Relaxed crystal structures

NaBa4Al2B8O18Br3 (P42nm), relaxed in r2SCAN:
{"group": "P4_2nm", "cell": {"a": 12.225, "c": 6.882}, "sites": [["Na", "2a", 0, 0, 0.0114], ["Ba", "8d", 0.0212, 0.2737, 0.3514], ["Al", "4c", 0.2057, 0.2057, 0.8443], ["B", "4c", 0.2724, 0.2724, 0.2161], ["B", "4c", 0.3192, 0.3192, 0.5483], ["B", "8d", 0.0308, 0.7699, 0.8137], ["O", "4c", 0.2037, 0.2037, 0.0999], ["O", "4c", 0.2513, 0.2513, 0.4234], ["O", "4c", 0.3006, 0.3006, 0.7507], ["O", "8d", 0.0599, 0.802, -0.0003], ["O", "8d", 0.0749, 0.2379, 0.7568], ["O", "8d", 0.11, 0.7494, 0.6767], ["Br", "2a", 0, 0, 0.4292], ["Br", "4b", 0, 0.5, 0.0845]]}

Ba3Pb2(BO3)3Br (C2221), relaxed in r2SCAN:
{"group": "C222_1", "cell": {"a": 10.576, "b": 14.161, "c": 8.139}, "sites": [["Ba", "4a", 0.2399, 0, 0], ["Ba", "4b", 0, 0.3481, 0.25], ["Ba", "4b", 0, 0.6485, 0.25], ["Pb", "8c", 0.1521, 0.1185, 0.4157], ["B", "4a", 0.619, 0, 0], ["B", "8c", 0.2121, 0.2179, 0.0422], ["O", "4a", 0.489, 0, 0], ["O", "8c", 0.139, 0.1622, 0.1439], ["O", "8c", 0.1636, 0.3033, 0.9892], ["O", "8c", 0.169, 0.3103, 0.4937], ["O", "8c", 0.1823, 0.4937, 0.8503], ["Br", "4b", 0, 0.9126, 0.25]]}

NaBa4B10O18ClF2 (P21/c), relaxed in r2SCAN:
{"group": "P2_1/c", "cell": {"a": 6.74, "b": 11.453, "c": 13.118, "beta": 118.99}, "sites": [["Na", "2a", 0, 0, 0], ["Ba", "4e", 0.3023, 0.0319, 0.8034], ["Ba", "4e", 0.3595, 0.2049, 0.5309], ["B", "4e", 0.053, 0.2012, 0.1947], ["B", "4e", 0.1607, 0.7188, 0.6993], ["B", "4e", 0.2172, 0.7274, 0.5263], ["B", "4e", 0.2556, 0.0088, 0.2562], ["B", "4e", 0.4821, 0.191, 0.2877], ["O", "4e", 0.0404, 0.2487, 0.2943], ["O", "4e", 0.0549, 0.0678, 0.196], ["O", "4e", 0.0775, 0.6996, 0.5709], ["O", "4e", 0.1531, 0.7327, 0.4117], ["O", "4e", 0.2644, 0.24, 0.1989], ["O", "4e", 0.2698, 0.6091, 0.764], ["O", "4e", 0.3429, 0.695, 0.2472], ["O", "4e", 0.4455, 0.7432, 0.6023], ["O", "4e", 0.4566, 0.0672, 0.3111], ["Cl", "2c", 0, 0, 0.5], ["F", "4e", 0.3392, 0.0596, 0.0224]]}

Ba3ZnB5O10(PO4) (Pmn21), relaxed in r2SCAN:
{"group": "Pmn2_1", "cell": {"a": 10.372, "b": 7.083, "c": 8.222}, "sites": [["Ba", "2a", 0, 0.0286, 0], ["Ba", "4b", 0.2305, 0.4357, 0.2133], ["Zn", "2a", 0, 0.2406, 0.6081], ["B", "2a", 0, 0.5927, 0.4352], ["B", "4b", 0.1224, 0.8989, 0.4503], ["B", "4b", 0.2377, 0.0523, 0.7006], ["P", "2a", 0, 0.5663, 0.9362], ["O", "2a", 0, 0.3895, 0.0456], ["O", "2a", 0, 0.4025, 0.4178], ["O", "2a", 0, 0.5208, 0.7536], ["O", "2a", 0, 0.9708, 0.5102], ["O", "4b", 0.1157, 0.689, 0.4334], ["O", "4b", 0.1231, 0.6812, 0.9762], ["O", "4b", 0.1538, 0.1898, 0.7386], ["O", "4b", 0.1538, 0.9878, 0.2929], ["O", "4b", 0.2276, 0.9303, 0.5688]]}

CaGa2B2O7 (Cmcm), relaxed in r2SCAN:
{"group": "Cmcm", "cell": {"a": 11.743, "b": 7.961, "c": 5.649}, "sites": [["Ca", "4c", 0, 0.1697, 0.25], ["Ga", "8g", 0.2105, 0.915, 0.25], ["B", "8g", 0.1066, 0.5852, 0.25], ["O", "4c", 0, 0.6596, 0.25], ["O", "8e", 0.1261, 0, 0], ["O", "8g", 0.1264, 0.4158, 0.25], ["O", "8g", 0.2001, 0.6839, 0.25]]}
